Relaxed structures: Fd-3m Si(100) on Fm-3m SrO(100)

8 cells of Si(100) on 9 of SrO(100), with [010] along [011]; the film is strained by +0.6% and +0.6% in the plane and −0.4% along its normal. The learned potential PET-MAD placed the film on the substrate, for up to three pairs of terminations. DFT then relaxed up to 6 Å on each side of the interface, with the rest of the substrate held and the rest of the film rigid, and the same atoms of each slab alone.

The interface (H16O63Si136Sr63), relaxed in r2SCAN+rVV10:
278
Lattice="10.9224 0 0 0 10.9224 0 0 0 56" pbc="T T F"
Sr 0 0 7.237
Sr 3.64 0 7.237
Sr 7.281 0 7.237
Sr 0 3.641 7.237
Sr 3.64 3.641 7.237
Sr 7.281 3.641 7.237
Sr 0 7.282 7.237
Sr 3.64 7.282 7.237
Sr 7.281 7.282 7.237
O 1.819 1.816 7.308
O 5.46 1.816 7.308
O 9.101 1.816 7.308
O 1.819 5.457 7.308
O 5.46 5.457 7.308
O 9.101 5.457 7.308
O 1.819 9.098 7.308
O 5.46 9.098 7.308
O 9.101 9.098 7.308
O 3.639 0.001 9.788
O 7.28 0.001 9.788
O 10.921 0.001 9.788
Sr 1.821 1.822 9.787
Sr 5.462 1.822 9.787
Sr 9.102 1.822 9.787
O 3.639 3.642 9.788
O 7.28 3.642 9.788
O 10.921 3.642 9.788
Sr 1.821 5.463 9.787
Sr 5.462 5.463 9.787
Sr 9.102 5.463 9.787
O 3.639 7.283 9.788
O 7.28 7.283 9.788
O 10.921 7.283 9.788
Sr 1.821 9.104 9.787
Sr 5.462 9.104 9.787
Sr 9.102 9.104 9.787
Sr 0 0 12.368
Sr 3.641 0 12.368
Sr 7.282 0 12.368
O 1.82 1.82 12.368
O 5.461 1.82 12.368
O 9.102 1.82 12.368
Sr 0 3.641 12.368
Sr 3.641 3.641 12.368
Sr 7.282 3.641 12.368
O 1.82 5.461 12.368
O 5.461 5.461 12.368
O 9.102 5.461 12.368
Sr 0 7.282 12.368
Sr 3.641 7.282 12.368
Sr 7.282 7.282 12.368
O 1.82 9.102 12.368
O 5.461 9.102 12.368
O 9.102 9.102 12.368
O 0 0 14.943
O 3.641 0 14.943
O 7.282 0 14.943
Sr 1.82 1.82 14.943
Sr 5.461 1.82 14.943
Sr 9.102 1.82 14.943
O 0 3.641 14.943
O 3.641 3.641 14.943
O 7.282 3.641 14.943
Sr 1.82 5.461 14.943
Sr 5.461 5.461 14.943
Sr 9.102 5.461 14.943
O 0 7.282 14.943
O 3.641 7.282 14.943
O 7.282 7.282 14.943
Sr 1.82 9.102 14.943
Sr 5.461 9.102 14.943
Sr 9.102 9.102 14.943
Sr 0 0 17.517
Sr 3.641 0 17.517
Sr 7.282 0 17.517
O 1.82 1.82 17.517
O 5.461 1.82 17.517
O 9.102 1.82 17.517
Sr 0 3.641 17.517
Sr 3.641 3.641 17.517
Sr 7.282 3.641 17.517
O 1.82 5.461 17.517
O 5.461 5.461 17.517
O 9.102 5.461 17.517
Sr 0 7.282 17.517
Sr 3.641 7.282 17.517
Sr 7.282 7.282 17.517
O 1.82 9.102 17.517
O 5.461 9.102 17.517
O 9.102 9.102 17.517
O 7.257 3.665 19.909
O 10.92 0.002 19.958
Sr 1.756 1.77 20.013
Sr 5.532 1.863 20.013
Sr 9.059 5.39 20.013
O 3.646 7.276 19.957
Sr 9.153 9.166 20.013
O 3.651 0.085 20.146
O 3.639 3.536 20.147
Sr 1.867 5.47 20.086
Sr 5.463 5.46 20.126
O 7.386 7.283 20.147
O 10.837 7.271 20.145
Sr 5.452 9.055 20.086
O 7.309 0.01 20.204
Sr 9.068 1.854 20.216
O 10.912 3.613 20.204
Sr 1.833 9.089 20.154
O 1.8 5.391 22.47
O 5.531 9.121 22.47
O 8.713 2.209 22.635
O 5.572 5.35 22.561
Sr 0.201 7.14 22.643
O 1.882 9.04 22.606
Sr 3.782 10.721 22.643
Sr 3.637 3.821 22.679
Sr 7.101 7.285 22.679
Sr 7.436 0.121 22.856
Sr 10.801 3.486 22.856
Sr 3.639 7.283 23.466
O 5.564 1.658 23.657
O 1.578 1.844 23.749
Sr 7.165 3.757 23.698
O 9.264 5.358 23.656
O 9.077 9.343 23.75
Sr 0.659 10.263 24.271
Si 5.493 1.232 25.317
Si 9.69 5.429 25.316
Si 1.676 2.401 25.36
Si 8.52 9.246 25.36
Si 3.239 4.275 25.559
Si 0.61 7.023 25.582
Si 6.647 7.682 25.558
Si 3.899 10.312 25.582
Si 7.579 0.367 26.409
Si 10.554 3.342 26.408
Si 4.89 3.119 26.723
Si 7.802 6.031 26.723
Si 2.333 0.587 26.825
Si 10.334 8.588 26.825
Si 2.192 5.892 26.872
Si 5.03 8.73 26.871
Si 9.061 1.861 27.749
Si 6.39 4.532 27.955
Si 0.836 10.085 28.026
Si 0.827 4.53 28.131
Si 3.62 7.301 28.096
Si 6.391 10.095 28.132
Si 3.639 1.869 28.252
Si 9.052 7.282 28.252
Si 10.38 0.541 29.338
Si 7.747 3.174 29.326
Si 5.015 5.906 29.387
Si 2.226 8.695 29.4
Si 5.006 0.474 29.496
Si 2.222 3.226 29.489
Si 10.447 5.915 29.496
Si 7.695 8.699 29.489
Si 0.88 1.849 30.786
Si 6.342 1.849 30.786
Si 3.611 4.579 30.786
Si 9.072 4.579 30.786
Si 0.88 7.31 30.786
Si 6.342 7.31 30.786
Si 3.611 10.041 30.786
Si 9.072 10.041 30.786
Si 2.246 0.483 32.138
Si 7.707 0.483 32.138
Si 4.976 3.214 32.138
Si 10.438 3.214 32.138
Si 2.246 5.945 32.138
Si 7.707 5.945 32.138
Si 4.976 8.675 32.138
Si 10.438 8.675 32.138
Si 3.611 1.849 33.489
Si 9.072 1.849 33.489
Si 0.88 4.579 33.489
Si 6.342 4.579 33.489
Si 3.611 7.31 33.489
Si 9.072 7.31 33.489
Si 0.88 10.041 33.489
Si 6.342 10.041 33.489
Si 4.976 0.483 34.841
Si 10.438 0.483 34.841
Si 2.246 3.214 34.841
Si 7.707 3.214 34.841
Si 4.976 5.945 34.841
Si 10.438 5.945 34.841
Si 2.246 8.675 34.841
Si 7.707 8.675 34.841
Si 0.88 1.849 36.193
Si 6.342 1.849 36.193
Si 3.611 4.579 36.193
Si 9.072 4.579 36.193
Si 0.88 7.31 36.193
Si 6.342 7.31 36.193
Si 3.611 10.041 36.193
Si 9.072 10.041 36.193
Si 2.246 0.483 37.545
Si 7.707 0.483 37.545
Si 4.976 3.214 37.545
Si 10.438 3.214 37.545
Si 2.246 5.945 37.545
Si 7.707 5.945 37.545
Si 4.976 8.675 37.545
Si 10.438 8.675 37.545
Si 3.611 1.849 38.897
Si 9.072 1.849 38.897
Si 0.88 4.579 38.897
Si 6.342 4.579 38.897
Si 3.611 7.31 38.897
Si 9.072 7.31 38.897
Si 0.88 10.041 38.897
Si 6.342 10.041 38.897
Si 4.976 0.483 40.249
Si 10.438 0.483 40.249
Si 2.246 3.214 40.249
Si 7.707 3.214 40.249
Si 4.976 5.945 40.249
Si 10.438 5.945 40.249
Si 2.246 8.675 40.249
Si 7.707 8.675 40.249
Si 0.88 1.849 41.6
Si 6.342 1.849 41.6
Si 3.611 4.579 41.6
Si 9.072 4.579 41.6
Si 0.88 7.31 41.6
Si 6.342 7.31 41.6
Si 3.611 10.041 41.6
Si 9.072 10.041 41.6
Si 2.247 0.484 42.949
Si 7.708 0.484 42.949
Si 4.978 3.215 42.949
Si 10.439 3.215 42.949
Si 2.247 5.945 42.949
Si 7.708 5.945 42.949
Si 4.978 8.676 42.949
Si 10.439 8.676 42.949
Si 3.629 1.833 44.298
Si 9.09 1.833 44.298
Si 0.898 4.564 44.298
Si 6.36 4.564 44.298
Si 3.629 7.294 44.298
Si 9.09 7.294 44.298
Si 0.898 10.025 44.298
Si 6.36 10.025 44.298
Si 4.998 0.468 45.65
Si 10.46 0.468 45.65
Si 2.268 3.199 45.65
Si 7.729 3.199 45.65
Si 4.998 5.929 45.65
Si 10.46 5.929 45.65
Si 2.268 8.66 45.65
Si 7.729 8.66 45.65
Si 0.674 2.065 46.935
Si 6.135 2.065 46.935
Si 3.404 4.796 46.935
Si 8.866 4.796 46.935
Si 0.674 7.527 46.935
Si 6.135 7.527 46.935
Si 3.404 10.257 46.935
Si 8.866 10.257 46.935
H 2.366 0.369 47.169
H 7.827 0.369 47.169
H 5.096 3.1 47.169
H 10.558 3.1 47.169
H 2.366 5.83 47.169
H 7.827 5.83 47.169
H 5.096 8.561 47.169
H 10.558 8.561 47.169
H 1.08 1.661 48.304
H 6.541 1.661 48.304
H 3.811 4.391 48.304
H 9.272 4.391 48.304
H 1.08 7.122 48.304
H 6.541 7.122 48.304
H 3.811 9.852 48.304
H 9.272 9.852 48.304

The strained slab of Fd-3m Si(100) alone (H16Si136), relaxed in r2SCAN+rVV10:
152
Lattice="10.9224 0 0 0 10.9224 0 0 0 38.4" pbc="T T F"
Si 5.911 1.35 7.649
Si 1.373 2.264 7.644
Si 0.445 6.802 7.673
Si 6.845 7.747 7.683
Si 2.943 3.836 8.341
Si 9.797 5.229 8.35
Si 8.415 9.32 8.333
Si 4.34 10.703 8.34
Si 7.588 0.45 9.082
Si 2.277 0.593 9.084
Si 5.008 3.026 9.081
Si 10.62 3.167 9.083
Si 2.139 5.901 9.082
Si 7.736 6.046 9.084
Si 10.469 8.501 9.078
Si 5.144 8.639 9.08
Si 9.103 1.809 10.347
Si 6.37 4.537 10.349
Si 3.64 7.273 10.349
Si 0.913 10.004 10.348
Si 3.641 1.812 10.6
Si 0.915 4.537 10.599
Si 9.102 7.276 10.595
Si 6.369 10.005 10.597
Si 10.463 0.439 11.762
Si 7.748 3.183 11.762
Si 5.002 5.901 11.761
Si 2.283 8.647 11.763
Si 5.013 0.454 11.916
Si 2.272 3.169 11.918
Si 10.477 5.915 11.909
Si 7.729 8.633 11.913
Si 0.912 1.812 13.195
Si 6.373 1.812 13.195
Si 3.643 4.543 13.195
Si 9.104 4.543 13.195
Si 0.912 7.274 13.195
Si 6.373 7.274 13.195
Si 3.643 10.004 13.195
Si 9.104 10.004 13.195
Si 2.277 0.447 14.547
Si 7.738 0.447 14.547
Si 5.008 3.178 14.547
Si 10.469 3.178 14.547
Si 2.277 5.908 14.547
Si 7.738 5.908 14.547
Si 5.008 8.639 14.547
Si 10.469 8.639 14.547
Si 3.643 1.812 15.899
Si 9.104 1.812 15.899
Si 0.912 4.543 15.899
Si 6.373 4.543 15.899
Si 3.643 7.274 15.899
Si 9.104 7.274 15.899
Si 0.912 10.004 15.899
Si 6.373 10.004 15.899
Si 5.008 0.447 17.251
Si 10.469 0.447 17.251
Si 2.277 3.178 17.251
Si 7.738 3.178 17.251
Si 5.008 5.908 17.251
Si 10.469 5.908 17.251
Si 2.277 8.639 17.251
Si 7.738 8.639 17.251
Si 0.912 1.812 18.603
Si 6.373 1.812 18.603
Si 3.643 4.543 18.603
Si 9.104 4.543 18.603
Si 0.912 7.274 18.603
Si 6.373 7.274 18.603
Si 3.643 10.004 18.603
Si 9.104 10.004 18.603
Si 2.277 0.447 19.954
Si 7.738 0.447 19.954
Si 5.008 3.178 19.954
Si 10.469 3.178 19.954
Si 2.277 5.908 19.954
Si 7.738 5.908 19.954
Si 5.008 8.639 19.954
Si 10.469 8.639 19.954
Si 3.643 1.812 21.306
Si 9.104 1.812 21.306
Si 0.912 4.543 21.306
Si 6.373 4.543 21.306
Si 3.643 7.274 21.306
Si 9.104 7.274 21.306
Si 0.912 10.004 21.306
Si 6.373 10.004 21.306
Si 5.008 0.447 22.658
Si 10.469 0.447 22.658
Si 2.277 3.178 22.658
Si 7.738 3.178 22.658
Si 5.008 5.908 22.658
Si 10.469 5.908 22.658
Si 2.277 8.639 22.658
Si 7.738 8.639 22.658
Si 0.912 1.812 24.01
Si 6.373 1.812 24.01
Si 3.643 4.543 24.01
Si 9.104 4.543 24.01
Si 0.912 7.274 24.01
Si 6.373 7.274 24.01
Si 3.643 10.004 24.01
Si 9.104 10.004 24.01
Si 2.279 0.448 25.359
Si 7.74 0.448 25.359
Si 5.009 3.178 25.359
Si 10.47 3.178 25.359
Si 2.279 5.909 25.359
Si 7.74 5.909 25.359
Si 5.009 8.639 25.359
Si 10.47 8.639 25.359
Si 3.66 1.797 26.707
Si 9.122 1.797 26.707
Si 0.93 4.527 26.707
Si 6.391 4.527 26.707
Si 3.66 7.258 26.707
Si 9.122 7.258 26.707
Si 0.93 9.989 26.707
Si 6.391 9.989 26.707
Si 5.03 0.432 28.059
Si 10.491 0.432 28.059
Si 2.299 3.163 28.059
Si 7.761 3.163 28.059
Si 5.03 5.893 28.059
Si 10.491 5.893 28.059
Si 2.299 8.624 28.059
Si 7.761 8.624 28.059
Si 0.705 2.029 29.344
Si 6.166 2.029 29.344
Si 3.436 4.76 29.344
Si 8.897 4.76 29.344
Si 0.705 7.49 29.344
Si 6.166 7.49 29.344
Si 3.436 10.221 29.344
Si 8.897 10.221 29.344
H 2.397 0.333 29.579
H 7.858 0.333 29.579
H 5.128 3.063 29.579
H 10.589 3.063 29.579
H 2.397 5.794 29.579
H 7.858 5.794 29.579
H 5.128 8.525 29.579
H 10.589 8.525 29.579
H 1.111 1.624 30.713
H 6.573 1.624 30.713
H 3.842 4.355 30.713
H 9.303 4.355 30.713
H 1.111 7.085 30.713
H 6.573 7.085 30.713
H 3.842 9.816 30.713
H 9.303 9.816 30.713
